Relaxed point defects in Ge3N4 (Fd-3m)

Each is one defect in a periodic cell, named by the atoms that it adds and removes. Nearby atoms may have rearranged, and its site needn't be the most stable one. Unless it was free, the lattice is the bulk crystal's, which may come from another functional.

One interstitial Ga atom (GaGe36N48, charge +3), loosely relaxed in r2SCAN:
85
Lattice="-8.2151 -4.1076 4.1076 -4.1076 4.1076 8.2151 -4.1076 8.2151 -4.1076" pbc="T T T"
Ge -4.115 6.188 -2.073
N -6.094 6.257 -2.003
N -10.201 4.051 -0.085
N -4.177 6.267 -0.086
N -6.151 8.143 -0.109
N -4.023 2.008 0.02
Ge -2.01 2.082 -0.005
Ge -8.225 4.129 -0.026
N -6.24 4.206 0.047
N -8.157 6.103 0.047
Ge -6.188 6.182 -0.028
Ge -7.189 1.08 1.016
Ge -11.283 5.148 0.988
Ge -7.19 9.25 1.008
N -4.05 0.083 1.931
N -2.136 2.003 1.937
Ge -10.242 0.05 2.049
Ge -2.072 0.012 2.01
N -10.345 2.005 1.962
Ge -4.1 2.063 2.012
Ge -6.137 4.121 2.001
N -8.149 4.176 1.977
N -6.254 6.089 1.956
Ge -8.222 6.154 2.026
N -8.244 -0.008 2.106
N -6.072 2.148 2.077
N -12.384 4.075 2.105
N -4.144 4.055 2.064
N -10.18 6.26 2.051
N -8.26 8.14 2.134
Ge -9.218 3.032 3.022
Ge -5.105 -1 3.06
Ge -5.25 7.162 3.11
Ga -10.782 6.498 3.802
N -8.242 -1.953 4.036
N -10.174 -0.036 4.018
N -4.134 2.121 4.004
N -5.973 4.008 3.951
Ge -4.043 4.108 4.05
N -10.187 8.255 4.006
Ge -8.186 0.023 4.097
N -6.198 0.101 4.138
Ge -6.116 2.059 4.057
Ge -12.439 4.131 4.053
N -8.003 6.194 4.082
Ge -8.22 8.253 4.117
N -8.119 2.013 4.161
N -10.343 4.122 4.193
N -12.503 6.09 4.175
N -6.248 8.312 4.187
N -8.151 10.228 4.17
Ge -11.302 1.024 5.072
Ge -6.702 5.14 5.131
Ge -9.143 5.201 5.076
Ge -11.292 9.308 5.116
N -6.202 2.03 6.046
N -8.137 0.089 6.088
Ge -6.091 0.083 6.086
Ge -8.178 2.075 6.119
N -8.043 4.142 6.124
N -12.471 4.2 6.06
N -4.05 4.218 6.062
N -10.348 6.106 6.121
Ge -12.426 6.213 6.136
N -8.147 8.298 6.09
N -10.196 2.096 6.226
N -14.359 6.256 6.233
N -12.389 8.174 6.186
N -5.967 6.315 6.265
Ge -10.735 3.86 6.36
Ge -9.341 -0.97 7.113
Ge -5.109 3.104 7.173
Ge -9.227 7.259 7.225
N -8.268 2.184 8.085
N -10.205 4.044 8.134
N -12.387 6.248 8.102
Ge -8.189 4.158 8.169
N -6.213 4.203 8.249
Ge -14.395 6.184 8.201
N -10.329 0.098 8.274
N -12.257 2.021 8.256
Ge -10.209 2.026 8.255
N -10.303 2.003 10.192
Ge -10.295 0.014 10.275
Ge -12.246 2.12 10.273
